Relaxed structures from a DFT study of interstitial O near the interface of amorphous HfO2 on amorphous InGaZn4O7

They can include metastable forms and reference structures, such as a clean host or a free molecule. Learned potentials proposed many of the starting structures, and made any amorphous part.

A periodic cell (Ga22Hf80In22O315Zn88), relaxed in HSE06:
527
Lattice="11 11 0 -11 11 0 0 0 26.5684" pbc="T T T"
O -6.645 8.6 0.129
O 4.346 8.618 0.116
O -0.07 7.121 0.558
O 2.909 17.471 0.638
O -0.071 18.122 0.553
O 2.905 6.487 0.651
In 1.521 2.508 0.818
In 1.499 13.505 0.826
O -4.262 8.961 0.923
O 6.74 8.963 0.914
O -1.308 9.5 0.904
O -1.306 20.509 0.89
Zn 0.135 10.794 1.049
Zn 0.158 21.792 1.037
Zn -3.672 7.101 1.121
Zn -3.68 18.102 1.11
O -4.853 5.546 1.329
O -4.852 16.546 1.32
O 1.315 4.464 1.425
Zn -8.172 8.366 1.443
Zn 2.83 8.372 1.441
Zn -5.106 12.78 1.416
Zn 5.896 12.779 1.402
O 1.272 15.459 1.437
O 1.829 9.964 1.512
O -5.848 10.967 1.542
O 5.143 10.97 1.523
O -9.177 9.953 1.569
In -3.042 10.499 1.576
In 7.957 10.501 1.572
O -0.111 1.597 1.995
Zn 4.403 6.039 1.96
O -0.12 12.588 2.006
Zn 4.4 17.048 1.961
Zn -0.846 7.929 2.191
Zn -7.692 11.049 2.179
Zn 3.303 11.058 2.159
Zn -0.836 18.937 2.183
O -3.176 12.421 2.294
O 7.831 12.421 2.292
Zn -5.482 9.134 2.527
Zn 5.512 9.153 2.512
O -8.356 12.87 2.452
O 2.638 12.873 2.453
O -5.574 14.212 2.599
O 5.434 14.196 2.606
Ga -1.682 2.356 2.74
O -2.099 4.117 2.682
Zn -4.078 4.366 2.703
Ga -1.688 13.352 2.747
O -2.091 15.113 2.661
Zn -4.069 15.366 2.68
O -2.577 7.229 2.792
O -2.572 18.234 2.775
O -6.799 7.806 2.88
O 4.205 7.811 2.866
Zn 1.478 5.16 3.175
Zn 1.478 16.16 3.181
O 3.458 5.413 3.596
O -3.952 9.935 3.575
O 7.034 9.947 3.576
O 3.456 16.406 3.593
Zn 0.995 1.839 3.701
O 0.123 6.487 3.663
Zn 0.993 12.843 3.703
In -7.249 14.208 3.721
In 3.752 14.209 3.72
O 0.123 17.496 3.652
O -0.74 9.154 3.931
O -0.749 20.159 3.927
O -7.02 10.575 4.03
O 3.985 10.583 4.015
In -1.948 5.691 4.127
In -1.938 16.688 4.102
O 1.738 3.523 4.411
Zn 8.205 8.648 4.396
Zn -2.786 8.659 4.438
Zn -5.215 11.204 4.397
Zn 5.779 11.239 4.396
O 1.737 14.522 4.412
O -1.028 1.874 4.481
O -1.028 12.87 4.486
O -3.898 4.873 4.627
Ga 3.608 7.04 4.594
O 2.184 8.353 4.59
O -3.881 15.865 4.601
Ga 3.605 18.023 4.617
O 2.183 19.341 4.597
Zn -0.856 10.935 4.722
Zn 10.133 10.939 4.715
Ga 0.403 7.934 4.777
Ga 0.4 18.94 4.772
O -5.975 13.061 5.025
O -9.725 11.296 5.094
O 1.284 11.306 5.091
O 5.014 13.083 5.051
Ga -8.27 10.016 5.178
Ga 2.737 10.029 5.17
Zn -4.618 14.348 5.453
Zn 6.375 14.365 5.503
O -2.709 7.18 5.682
O -5.951 7.377 5.699
O 5.057 7.388 5.676
O -2.707 18.181 5.652
O -0.937 15.948 5.842
Zn 1.054 4.672 5.886
O -0.945 4.95 5.863
Zn 1.063 15.673 5.886
Zn -4.461 17.143 6.041
Zn -1.424 3.048 6.084
Zn -4.467 6.147 6.081
O -2.089 10.414 6.115
O 8.905 10.436 6.12
Zn -1.416 14.05 6.079
O 2.391 6.091 6.22
O 2.398 17.075 6.227
O -4.981 10.814 6.384
O 6.014 10.861 6.388
O 0.094 7.922 6.583
Ga 1.204 12.34 6.647
O 0.091 18.928 6.579
Ga 1.196 1.326 6.654
Zn 5.37 8.984 6.731
Zn -6.312 12.274 6.747
O -3.212 13.41 6.714
O 7.78 13.423 6.746
Zn -5.667 8.945 6.821
Zn 4.685 12.325 6.787
O -5.598 15.524 6.845
O 0.475 2.973 6.906
O -7.721 9.48 6.894
O 3.3 9.497 6.883
Ga -3.317 11.494 6.947
O 0.484 13.986 6.912
O 5.385 15.515 6.905
Ga 7.688 11.516 6.956
In -1.522 6.555 7.333
In -1.517 17.555 7.299
Zn -0.819 20.565 7.348
Zn 3.738 5.296 7.397
Zn -0.815 9.561 7.368
O -8.13 12.103 7.396
O 2.866 12.124 7.412
Zn 2.004 7.672 7.529
Zn 3.733 16.32 7.471
Zn 2.016 18.665 7.547
O 0.125 0.284 7.73
O 0.149 11.277 7.717
O -3.339 5.524 8.016
O -3.325 16.516 7.965
O 6.355 8.343 8.335
O -4.692 8.316 8.413
O -5.705 13.021 8.441
In -4.368 14.65 8.37
In 6.6 14.678 8.445
Ga -8.324 10.439 8.486
Ga 2.682 10.457 8.478
O 5.248 13.046 8.525
Zn 0.667 3.876 8.694
O -0.283 5.567 8.736
O -3.272 11.256 8.75
Zn 0.662 14.894 8.704
O -0.299 16.58 8.719
O -1.628 19.398 8.734
O 2.645 4.126 8.784
O 3.522 6.899 8.786
O -1.602 8.388 8.753
O 7.691 11.267 8.765
O 3.505 17.878 8.778
O 1.49 9.081 8.856
O 2.623 15.151 8.922
O 1.468 20.079 8.869
Zn -7.642 13.345 9.145
Zn 3.333 13.362 9.231
Zn 4.649 8.357 9.436
Ga 0.284 11.918 9.444
Ga 0.264 0.924 9.46
In -4.224 6.495 9.626
Zn -6.403 8.297 9.648
O -6.793 10.223 9.614
O 4.215 10.253 9.6
Zn 5.756 11.551 9.625
In -4.225 17.458 9.566
Zn -5.275 11.586 9.666
O -0.264 2.604 9.833
In -3.29 9.357 9.817
In 7.686 9.354 9.805
O -8.934 11.78 9.821
O 2.081 11.773 9.845
O -0.276 13.59 9.797
O -5.605 15.893 9.965
O 5.384 15.939 10.07
In -0.117 19.945 10.247
In 3.341 5.484 10.321
In -0.054 8.934 10.285
O -0.843 10.882 10.394
O 10.116 10.893 10.402
Zn -2.693 12.347 10.414
O -3.576 14.123 10.359
O 7.375 14.121 10.422
In 3.328 16.549 10.431
Ga -0.715 16.925 10.447
Ga -0.679 5.914 10.468
Zn 8.269 12.348 10.475
O 6.084 7.975 10.823
O -2.526 6.114 10.879
O -4.781 8.052 10.926
O -6.809 13.005 10.923
O -2.559 17.114 10.862
O 0.542 7.132 11.079
O -4.057 11.002 11.085
O 6.904 10.995 11.114
O 4.075 13.113 11.076
O 0.482 18.162 11.066
Zn -5.382 14.331 11.273
Zn 5.573 14.374 11.383
O -2.007 8.886 11.498
In -7.645 10.974 11.504
O -2.078 19.88 11.484
Zn -2.551 4.269 11.632
O -7.258 7.311 11.61
In 3.354 10.978 11.551
Zn -2.554 15.267 11.623
O -0.541 4.572 11.746
O -0.537 15.564 11.694
Zn -0.193 2.649 11.79
Zn -0.212 13.632 11.752
O 2.429 4.481 11.904
O 3.728 6.902 11.996
O 1.625 9.804 11.957
O -9.406 9.901 11.964
O 2.416 15.716 12.141
Zn 2.018 19.027 12.101
Zn 2.052 7.942 12.21
Zn -1.505 10.626 12.262
Zn 9.436 10.61 12.274
O -1.871 12.602 12.293
O 9.118 12.604 12.324
Zn -8.164 13.645 12.345
Zn 2.738 13.708 12.388
Zn -2.686 7.405 12.525
Ga 5.192 7.939 12.526
Zn -2.699 18.377 12.528
Ga -5.82 8.011 12.593
O 4.739 9.71 12.565
O -6.24 9.83 12.657
Zn -4.511 10.76 12.934
O 1.044 12.84 12.949
O 1.083 1.916 13.004
Zn 6.375 10.787 12.976
O -5.853 14.943 13.073
Zn 0.574 16.48 13.065
Zn 0.357 5.552 13.192
O 5.144 15.01 13.208
Zn 3.561 5.238 13.291
O -4.44 7.034 13.404
O 6.535 7.018 13.403
O -7.299 12.076 13.357
O 3.765 11.885 13.486
O -2.827 15.097 13.54
O -2.816 4.102 13.551
Zn 1.098 10.814 13.712
Zn -9.929 10.862 13.705
O 1.451 18.152 13.72
O 1.408 7.09 13.813
O -4.363 12.573 13.768
O 6.559 12.622 13.824
Zn 3.471 15.967 13.81
O -1.416 17.665 13.833
Zn -4.498 5.107 13.943
O -1.416 6.658 13.88
O -0.789 9.977 13.93
Ga -2.658 13.276 13.866
Ga 8.289 13.273 13.89
O -0.78 20.978 13.919
Zn -4.555 16.034 14.002
O -3.795 9.577 14.315
O 7.229 9.615 14.298
Zn -0.243 19.116 14.33
Zn -0.214 8.138 14.384
O 2.92 14.128 14.403
O -6.475 8.122 14.621
Zn 4.053 10.211 14.634
Zn -6.902 10.274 14.581
Hf -6.112 13.205 14.57
O -0.068 15.264 14.597
O 3.009 3.185 14.743
O -0.095 4.255 14.691
Hf 4.804 13.214 14.702
O 4.545 8.235 14.783
O 2.181 9.622 14.909
O -8.756 9.741 14.889
Hf 1.093 2.642 15.003
Hf 1.079 13.64 14.982
O 3.331 5.737 15.086
O -1.627 12.58 15.222
O 9.351 12.573 15.222
Hf -1.724 16.265 15.303
Hf -1.763 5.249 15.361
Hf -2.221 10.303 15.444
Hf 8.796 10.309 15.449
Hf 2.588 18.72 15.386
Hf 2.622 7.609 15.535
Hf -4.468 7.858 15.522
Hf 6.546 7.88 15.509
O 3.026 16.743 15.516
O -3.766 5.901 15.603
O -10.027 11.806 15.587
O 1.012 11.79 15.561
O -3.723 16.918 15.568
O -6.214 11.679 15.934
O -5.684 14.764 15.858
O -2.519 8.337 16.142
O 4.76 11.72 16.055
O 5.012 14.776 16.071
O 0.657 18.936 16.121
O -2.477 19.349 16.125
O -2.871 3.765 16.223
O 0.653 7.928 16.181
O -2.808 14.8 16.231
Hf 3.415 4.386 16.577
O -3.453 11.485 16.553
O 7.572 11.478 16.58
O -0.74 9.973 16.721
O -0.707 20.986 16.737
O 1.77 14.281 16.799
O 1.709 3.289 16.868
Hf 1.341 10.22 16.871
Hf -9.656 10.263 16.901
O -5.629 6.601 17.012
O 5.491 6.665 17.019
O -5.145 9.129 16.988
O 5.962 9.193 17.009
O -1.248 6.008 17.113
O -8.059 8.765 17.142
O -1.211 17.015 17.07
O 2.998 8.867 17.175
Hf -2.296 13.123 17.232
Hf 8.715 13.108 17.243
Hf 3.305 15.62 17.2
O 2.701 6.226 17.347
Hf -4.418 15.791 17.344
Hf -4.458 4.727 17.368
Hf -0.851 7.973 17.535
Hf -0.825 18.978 17.523
Hf -5.179 11.095 17.641
Hf 5.856 11.14 17.678
O -0.834 3.522 18.106
Hf 4.587 8.062 18.146
O -9.125 11.725 18.113
O 1.886 11.686 18.09
O -0.792 14.507 18.072
Hf -6.525 7.948 18.179
O -6.328 15.29 18.243
O -0.908 12.035 18.317
O -3.807 13.919 18.318
O 7.181 13.854 18.317
O -0.908 1.04 18.35
O 2.953 17.257 18.387
Hf 0.856 13.286 18.516
O 4.845 15.297 18.526
Hf 0.83 2.34 18.571
O 0.502 9.228 18.637
O -3.372 5.82 18.731
O 2.935 6.622 18.702
O -3.334 16.85 18.732
O 0.542 20.223 18.662
O -2.22 8.669 18.961
O -6.318 9.935 18.952
O 4.76 9.949 18.992
O -3.595 11.309 19.019
O -2.188 19.67 18.96
O 7.429 11.302 19.06
Hf -1.511 5.134 19.208
O -5.954 12.55 19.155
O 2.27 14.828 19.18
Hf -1.459 16.121 19.169
O 0.141 17.65 19.193
O 0.108 6.668 19.262
O 5.067 12.534 19.255
O 2.126 3.859 19.372
Hf -1.749 10.643 19.588
Hf 9.265 10.642 19.617
O -5.412 7.464 19.857
O 5.593 7.462 19.857
Hf -6.901 14.347 19.974
Hf 4.137 14.267 20.114
Hf 1.76 16.692 20.091
Hf 1.636 5.636 20.269
Hf -3.384 7.728 20.322
Hf 7.64 7.7 20.298
Hf 7.129 13.018 20.326
Hf -3.87 13.051 20.298
O -2.45 3.636 20.401
O -2.413 14.654 20.394
Hf 1.068 8.874 20.466
Hf -6.675 11.073 20.532
O 0.565 13.016 20.517
Hf 1.108 19.926 20.507
O 0.481 2.044 20.564
O 2.378 10.375 20.641
Hf 4.343 11.015 20.597
O -8.627 10.45 20.656
O 2.654 18.572 20.717
O -2.106 12.156 20.847
O -0.124 15.661 20.771
O -0.218 4.69 20.854
O 8.879 12.137 20.908
O -2.083 17.394 20.946
O -2.147 6.404 20.996
O 2.538 7.547 21.001
O -0.214 10.364 21.035
O -5.184 14.494 21.039
O -7.715 12.8 21.076
O 5.837 14.439 21.146
O -0.208 21.395 21.053
O 3.296 12.713 21.186
O 3.46 15.943 21.238
O 3.486 4.984 21.264
O 8.279 9.527 21.304
O -2.737 9.554 21.293
O -4.91 11.593 21.442
O 6.113 11.552 21.489
Hf -1.13 2.771 21.632
Hf -1.058 13.756 21.569
Hf -6.353 7.426 21.7
Hf 4.65 7.359 21.702
O 4.705 9.438 21.876
O -6.318 9.49 21.85
Hf 1.538 11.81 21.874
Hf -9.448 11.903 21.877
O -0.094 7.925 22.037
O -0.092 18.948 22.043
O -4.342 8.017 22.191
O 6.682 7.959 22.174
O 1.334 16.887 22.342
O 1.302 5.793 22.419
Hf -0.855 16.891 22.471
O -5.297 5.913 22.647
Hf -0.912 5.929 22.558
O 5.698 5.886 22.673
Hf 6.592 10.01 22.702
Hf -4.459 10.076 22.7
O -3.229 13.541 22.668
O 7.804 13.578 22.723
O 1.616 3.053 22.906
Hf -1.124 9.858 22.878
O 1.614 14.118 22.906
Hf -1.107 20.883 22.89
O -0.196 1.115 23.043
O -9.543 9.681 22.967
O 1.428 9.711 22.986
O -0.223 12.14 22.975
Hf -4.539 15.062 22.95
Hf 6.452 15.092 23.009
Hf 2.831 4.508 23.17
O -0.779 14.93 23.22
Hf 2.81 15.573 23.151
O -0.784 3.938 23.285
O 3.599 7.353 23.426
Hf 1.565 7.661 23.372
O -2.775 16.495 23.45
O 3.538 18.349 23.382
O -2.8 5.484 23.505
Hf 1.491 18.664 23.454
O -2.754 10.874 23.571
O 8.254 10.897 23.573
O -6.436 14.437 23.611
O 4.535 14.485 23.642
O -8.45 11.849 23.693
O -2.151 8.219 23.761
O 2.412 11.906 23.757
O -2.188 19.286 23.802
Hf -3.942 7.112 24.116
Hf 7.075 7.084 24.116
O -5.311 11.601 24.246
O 5.674 11.63 24.275
O -0.04 6.743 24.488
O -4.96 8.926 24.507
O 6.066 8.925 24.504
Hf 0.41 13.475 24.523
O -0.084 17.733 24.489
Hf 0.376 2.495 24.554
Hf -3.302 12.5 24.649
Hf 7.68 12.499 24.66
O 2.448 5.641 24.836
O -0.313 9.738 24.804
O 2.392 16.695 24.823
O -0.264 20.706 24.792
Hf -9.188 10.429 24.937
Hf -6.95 12.835 24.862
Hf 4.016 12.858 24.866
Zn -1.955 15.171 24.905
Zn -1.974 4.155 24.968
Hf 1.778 10.411 24.98
O -3.897 14.571 24.956
O 7.084 14.566 25.005
O -1.555 2.109 25.206
O 2.086 8.402 25.226
O -1.538 13.108 25.154
O -5.442 6.131 25.262
O 5.573 6.137 25.281
O 2.11 19.435 25.26
O 2.321 2.912 25.478
Hf -7.143 7.158 25.465
Hf 3.869 7.15 25.476
O 2.307 13.94 25.511
Hf -1.158 8.102 25.65
O -0.103 15.138 25.73
Hf -1.182 19.11 25.657
O -0.102 4.144 25.776
O -7.384 11.022 25.819
O 3.601 11.022 25.794
O -2.839 7.039 25.918
O -2.83 17.994 25.917
O 0.816 0.891 26.019
O 0.795 11.896 26.039
Hf -5.483 10.171 26.095
Hf 5.51 10.184 26.073
O -3.771 11.399 26.327
O 7.22 11.404 26.339
Zn -5.142 15.401 26.269
Zn 5.826 15.403 26.292
Hf 1.062 5.659 26.38
O -5.966 13.616 26.403
O 4.988 13.623 26.417
Hf 1.039 16.641 26.389
